Relaxed structures from a DFT study of the Σ5 (310)[001] symmetric tilt grain boundary in rutile SnO2

They can include metastable forms and reference structures, such as a clean host or a free molecule. Learned potentials proposed many of the starting structures, and made any amorphous part.

One form of the boundary (80 O and 40 Sn atoms), relaxed in r2SCAN:
120
Lattice="3.2007 0 0 0 15.0512 0 -1.2204 6.0259 30.2743" pbc="T T T"
O 1.599 4.107 0.154
O -0.001 1.654 0.425
Sn -0.001 5.292 0.717
Sn 1.601 12.804 0.729
O 0.002 8.85 1.125
O 1.6 6.451 1.316
O 1.599 14.621 1.693
O 0.001 12.232 1.911
Sn -0.002 0.733 2.282
Sn 1.602 8.263 2.296
O -0.001 4.395 2.566
O 1.599 1.917 2.807
O 1.608 10.142 3.148
O 0.002 7.664 3.466
Sn 1.602 3.773 3.715
Sn 0.004 11.308 3.731
O -0.019 14.859 4.142
O 1.599 12.458 4.392
O 0.006 3.121 4.807
O 1.583 5.576 4.755
Sn -0.009 6.748 5.336
Sn 1.557 14.299 5.334
O 0.069 10.268 5.501
O 1.615 7.929 5.863
O 1.663 16.175 6.174
O -0.086 13.856 6.593
Sn 0.066 2.312 6.69
Sn 1.732 9.8 6.687
O 1.615 3.602 7.007
O -0.198 6.031 7.318
O 1.375 11.736 7.365
O 0.329 9.26 7.997
Sn 1.308 5.158 8.337
Sn -0.317 12.685 8.301
O 0.663 1.741 8.652
O 2.816 4.213 9.278
O 1.188 13.56 9.319
O 2.577 11.129 9.633
Sn 2.461 2.281 9.963
O 1.077 6.331 10.043
Sn 0.925 9.84 9.956
O 2.528 8.651 10.471
O 2.576 15.459 10.781
O 0.923 2.75 11.15
Sn 2.635 6.772 11.3
Sn 0.999 14.275 11.302
O 0.984 10.65 11.837
O 2.608 13.105 11.883
O 2.593 4.937 12.257
O 1.01 7.33 12.491
Sn 0.987 3.792 12.924
Sn 2.588 11.303 12.93
O 0.989 15.196 13.174
O 2.584 17.674 13.506
O 2.591 9.441 13.831
O 0.99 11.938 14.067
Sn 0.992 8.25 14.347
Sn 2.589 15.79 14.342
O 0.992 4.714 14.748
O 2.593 7.086 14.94
O -0.612 13.991 15.334
O 0.989 16.363 15.526
Sn -0.609 5.287 15.932
Sn 0.989 12.828 15.927
O 0.99 9.139 16.207
O -0.611 11.637 16.443
O -0.604 3.403 16.768
O 0.992 5.882 17.1
Sn -0.608 9.774 17.344
Sn 0.993 17.285 17.35
O 0.97 13.747 17.783
O -0.613 16.141 18.017
O -0.628 7.972 18.392
O 0.997 10.427 18.438
Sn 0.981 6.802 18.972
Sn -0.654 14.305 18.974
O 1.057 18.327 19.124
O -0.595 5.618 19.493
O -0.548 12.426 19.804
O 0.903 14.746 20.232
Sn 1.056 11.237 20.318
Sn -0.48 18.796 20.311
O -0.597 9.948 20.641
O 0.792 7.517 20.955
O -0.836 16.864 20.997
O 1.318 19.336 21.622
Sn 0.672 15.919 21.937
Sn 2.298 8.392 21.974
O 1.651 11.817 22.278
O 0.605 9.341 22.91
O 2.178 15.047 22.956
O 0.365 17.475 23.267
Sn 0.248 11.277 23.587
Sn 1.914 18.766 23.584
O 2.066 7.221 23.681
O 0.317 4.902 24.101
O 0.365 13.149 24.411
O 1.912 10.809 24.773
Sn 0.423 6.778 24.94
Sn 1.989 14.329 24.938
O 0.397 15.501 25.52
O 1.974 17.956 25.468
O 0.382 8.619 25.883
O 1.999 6.218 26.132
Sn 1.976 9.769 26.543
Sn 0.378 17.304 26.559
O 1.979 13.413 26.809
O 0.373 10.935 27.126
O 0.381 19.16 27.467
O 1.981 16.682 27.708
Sn 0.378 12.815 27.978
Sn 1.982 20.344 27.992
O 1.979 8.846 28.363
O 0.381 6.456 28.581
O 0.38 14.626 28.958
O 1.978 12.227 29.15
Sn 0.379 8.274 29.545
Sn 1.981 15.785 29.557
O 1.981 19.423 29.849
O 0.381 16.97 30.121

The cleaved cell (40 O and 20 Sn atoms, net moment 1.8 μB), relaxed in r2SCAN:
60
Lattice="3.2007 0 0 0 15.0512 0 0 0 28.0512" pbc="T T F"
O 1.629 9.969 6.216
O 0.029 7.198 6.77
Sn 0.029 9.114 6.91
Sn 1.629 3.107 7.002
O 0.029 13.91 7.319
O 1.629 4.968 7.9
O 0.029 2.482 8.159
Sn 0.029 6.158 8.489
Sn 1.629 13.708 8.51
O 0.029 9.652 8.861
O 1.629 7.311 9.171
O 1.629 0.468 9.424
O 0.029 12.967 9.688
Sn 0.029 1.626 10.061
Sn 1.629 9.106 10.148
O 0.029 5.213 10.323
O 1.629 2.806 10.584
O 1.629 10.958 10.959
O 0.029 8.553 11.281
Sn 1.629 4.656 11.512
Sn 0.029 12.139 11.567
O 0.029 0.677 11.866
O 1.629 13.316 12.115
O 1.629 6.471 12.467
O 0.029 4.054 12.665
Sn 1.629 0.1 13.069
Sn 0.029 7.611 13.127
O 0.029 11.202 13.387
O 1.629 8.784 13.666
O 1.629 1.976 13.916
O 0.029 14.563 14.212
Sn 0.029 3.147 14.517
Sn 1.629 10.633 14.59
O 0.029 6.677 14.936
O 1.629 4.304 15.119
O 1.629 12.485 15.462
O 0.029 10.041 15.733
Sn 1.629 6.116 16.13
Sn 0.029 13.636 16.089
O 0.029 2.205 16.331
O 1.629 14.846 16.577
O 1.629 7.965 16.999
O 0.029 5.52 17.288
Sn 1.629 1.618 17.485
Sn 0.029 9.148 17.615
O 0.029 12.812 17.94
O 1.629 10.334 18.124
O 1.629 3.424 18.429
O 0.029 1.019 18.653
Sn 0.029 4.535 19.112
Sn 1.629 12.147 19.162
O 0.029 8.236 19.441
O 1.629 5.688 19.751
O 0.029 11.541 20.247
O 1.629 13.979 20.187
Sn 0.029 0.271 20.53
Sn 1.629 7.523 20.665
O 0.029 3.462 20.878
O 1.629 1.207 21.288
O 0.029 7.357 21.835
